Relaxed point defects in Ta2Ge (Pnma)

Each is one defect in a periodic cell, named by the atoms that it adds and removes. Nearby atoms may have rearranged, and its site needn't be the most stable one. Unless it was free, the lattice is the bulk crystal's, which may come from another functional.

One interstitial Co atom (CoGe24Ta48), relaxed in LDA with the lattice free:
73
Lattice="6.7006 0 8.4099 6.7524 0 -8.4519 -6.7265 10.4235 0.021" pbc="T T T"
Ta 2.453 6.058 -7.929
Ge 5.071 2.634 -7.242
Ta 7.033 0.899 -7.097
Ta 3.7 7.734 -5.876
Ta 3.677 4.351 -5.667
Ge 1.581 9.552 -5.598
Ge 1.71 6.103 -5.41
Ta 5.831 2.595 -4.772
Ta -0.913 9.552 -4.74
Co 3.459 9.552 -4.349
Ta 7.737 0.804 -3.685
Ta 0.947 4.349 -3.694
Ta 7.673 4.332 -3.715
Ta 1.011 7.877 -3.664
Ge 5.065 0.869 -3.054
Ge 5.031 4.356 -3.086
Ge 4.984 7.888 -3.091
Ge -1.661 7.812 -3.033
Ta 3.072 2.61 -2.817
Ta -3.661 9.552 -2.78
Ta 3.068 6.095 -2.74
Ta 2.959 9.552 -2.231
Ta -0.315 2.603 -1.468
Ta 6.395 2.643 -1.496
Ta -0.332 6.038 -1.475
Ta 6.412 6.078 -1.489
Ta -0.317 9.552 -1.431
Ge 1.67 0.886 -1.23
Ge 1.664 4.335 -1.213
Ge 8.391 4.346 -1.234
Ge 8.295 0.946 -1.099
Ge 1.568 7.735 -1.078
Ta 4.294 0.897 -0.595
Ta 4.296 4.36 -0.59
Ta -2.432 7.784 -0.574
Ta 11.034 0.903 -0.547
Ta 4.307 7.778 -0.526
Ta 2.427 2.623 0.502
Ta 9.16 2.653 0.54
Ta -4.296 9.552 0.464
Ta 2.434 6.028 0.561
Ta 2.427 9.552 0.59
Ge 5.102 2.649 1.11
Ge -1.625 6.032 1.131
Ge -1.647 9.552 1.098
Ge 5.045 6.047 1.189
Ge 5.049 9.552 1.188
Ta 7.007 7.782 1.334
Ta 7.035 0.877 1.427
Ta 0.325 4.323 1.435
Ta 7.051 4.358 1.414
Ta 0.308 7.803 1.448
Ta 3.674 0.947 2.555
Ta 10.411 0.887 2.76
Ta 3.651 4.33 2.764
Ta 3.684 7.794 2.781
Ge 1.684 2.578 3.021
Ge 8.412 2.606 3.012
Ge 1.685 6.075 3.033
Ge 1.738 9.552 3.047
Ta 5.767 2.587 3.635
Ta -0.859 9.552 3.564
Ta -0.96 6.094 3.656
Ta 5.805 6.086 3.659
Ta 7.628 0.866 4.714
Ta 0.901 7.815 4.735
Ge 4.958 0.792 5.34
Ge 5.005 4.325 5.345
Ta 3.046 6.071 5.614
Ta 3.043 2.586 5.691
Ta -0.329 9.552 7.024
Ge 1.644 7.795 7.201
Ta 4.271 4.321 7.841
